Relaxed crystal structures

LuAlO3 (Pnma), relaxed in PBE:
{"group": "Pbnm", "cell": {"a": 5.141, "b": 5.381, "c": 7.388}, "sites": [["Lu", "4c", 0.9836, 0.0633, 0.25], ["Al", "4b", 0.5, 0, 0], ["O", "4c", 0.099, 0.4695, 0.25], ["O", "8d", 0.6992, 0.2996, 0.0514]]}

LaAlO3 (R-3c), relaxed in PBE:
{"group": "R-3c", "cell": {"a": 5.413, "c": 13.194}, "sites": [["La", "6a", 0, 0, 0.25], ["Al", "6b", 0, 0, 0], ["O", "18e", 0.5388, 0, 0.25]]}

CsLuO2 (P63/mmc), relaxed in PBE:
{"group": "P6_3/mmc", "cell": {"a": 3.491, "c": 13.686}, "sites": [["Cs", "2c", "1/3", "2/3", 0.25], ["Lu", "2a", 0, 0, 0], ["O", "4f", "2/3", "1/3", 0.0814]]}

KLuO2 (P63/mmc), relaxed in PBE:
{"group": "P6_3/mmc", "cell": {"a": 3.402, "c": 12.501}, "sites": [["K", "2c", "1/3", "2/3", 0.25], ["Lu", "2a", 0, 0, 0], ["O", "4f", "2/3", "1/3", 0.0918]]}

AlTaO4 (Cmmm), relaxed in PBE:
{"group": "Cmmm", "cell": {"a": 6.437, "b": 6.591, "c": 3.002}, "sites": [["Ta", "2a", 0, 0, 0], ["Al", "2c", 0.5, 0, 0.5], ["O", "4g", 0.3083, 0, 0], ["O", "4j", 0, 0.2001, 0.5]]}

Lu3AlO6 (Cmc21), relaxed in PBE:
{"group": "Cmc2_1", "cell": {"a": 8.724, "b": 10.911, "c": 5.315}, "sites": [["Lu", "8b", 0.1926, 0.1055, 0], ["Lu", "4a", 0, 0.398, 0.0487], ["Al", "4a", 0, 0.1949, 0.4669], ["O", "8b", 0.1608, 0.5176, 0.2736], ["O", "8b", 0.1552, 0.2635, 0.2982], ["O", "4a", 0, 0.2144, 0.7994], ["O", "4a", 0, 0.0428, 0.34]]}

Cs2HfO3 (Cmcm), relaxed in PBE:
{"group": "Cmcm", "cell": {"a": 11.46, "b": 7.825, "c": 5.947}, "sites": [["Cs", "8g", 0.3377, 0.146, 0.25], ["Hf", "4c", 0, 0.0813, 0.25], ["O", "8e", 0.1166, 0, 0], ["O", "4c", 0, 0.327, 0.25]]}

AlTaO4 (P2/c), relaxed in PBE:
{"group": "P2/c", "cell": {"a": 4.561, "b": 5.515, "c": 4.926, "beta": 88.85}, "sites": [["Ta", "2e", 0, 0.1817, 0.25], ["Al", "2f", 0.5, 0.6534, 0.25], ["O", "4g", 0.2327, 0.8803, 0.413], ["O", "4g", 0.277, 0.388, 0.426]]}

Cs2Hf4O9 (R-3m), relaxed in PBE:
{"group": "R-3m", "cell": {"a": 5.947, "c": 23.369}, "sites": [["Cs", "3a", 0, 0, 0], ["Cs", "3b", 0, 0, 0.5], ["Hf", "6c", 0, 0, 0.3459], ["Hf", "6c", 0, 0, 0.2098], ["O", "9d", 0.5, 0, 0.5], ["O", "18h", 0.5116, 0.4884, 0.0536]]}

Cs2Hf2O5 (Fddd), relaxed in PBE:
{"group": "Fddd", "origin": 2, "cell": {"a": 8.677, "b": 8.839, "c": 20.348}, "sites": [["Cs", "16g", 0.125, 0.125, 0.4075], ["Hf", "16g", 0.125, 0.125, 0.0248], ["O", "8a", 0.125, 0.125, 0.125], ["O", "32h", 0.118, 0.327, 0.2698]]}

K2Hf2O5 (Fddd), relaxed in PBE:
{"group": "Fddd", "origin": 2, "cell": {"a": 9.332, "b": 7.552, "c": 20.508}, "sites": [["K", "16g", 0.125, 0.125, 0.3961], ["Hf", "16g", 0.125, 0.125, 0.0254], ["O", "8a", 0.125, 0.125, 0.125], ["O", "32h", 0.1026, 0.3443, 0.277]]}

CsTaO3 (C2/m), relaxed in PBE:
{"group": "C2/m", "cell": {"a": 9.716, "b": 8.655, "c": 8.749, "beta": 95.02}, "sites": [["Cs", "4i", 0.6729, 0, 0.2467], ["Cs", "4h", 0, 0.227, 0.5], ["Ta", "4g", 0, 0.1896, 0], ["Ta", "4i", 0.2599, 0, 0.1825], ["O", "4i", 0.1218, 0, 0.9519], ["O", "4i", 0.3308, 0, 0.3836], ["O", "8j", 0.1183, 0.1643, 0.199], ["O", "8j", 0.1147, 0.3392, 0.9053]]}

AlTaO4 (Pnc2), relaxed in PBE:
{"group": "Pnc2", "cell": {"a": 4.883, "b": 4.618, "c": 5.528}, "sites": [["Ta", "2a", 0, 0, 0.18], ["Al", "2b", 0.5, 0, 0.8342], ["O", "4c", 0.179, 0.2827, 0.3768], ["O", "4c", 0.3286, 0.7328, 0.6056]]}

LuAlO3 (P63/mmc), relaxed in PBE:
{"group": "P6_3/mmc", "cell": {"a": 3.401, "c": 11.584}, "sites": [["Lu", "2a", 0, 0, 0], ["Al", "2c", "1/3", "2/3", 0.25], ["O", "2b", 0, 0, 0.25], ["O", "4f", "1/3", "2/3", 0.0911]]}
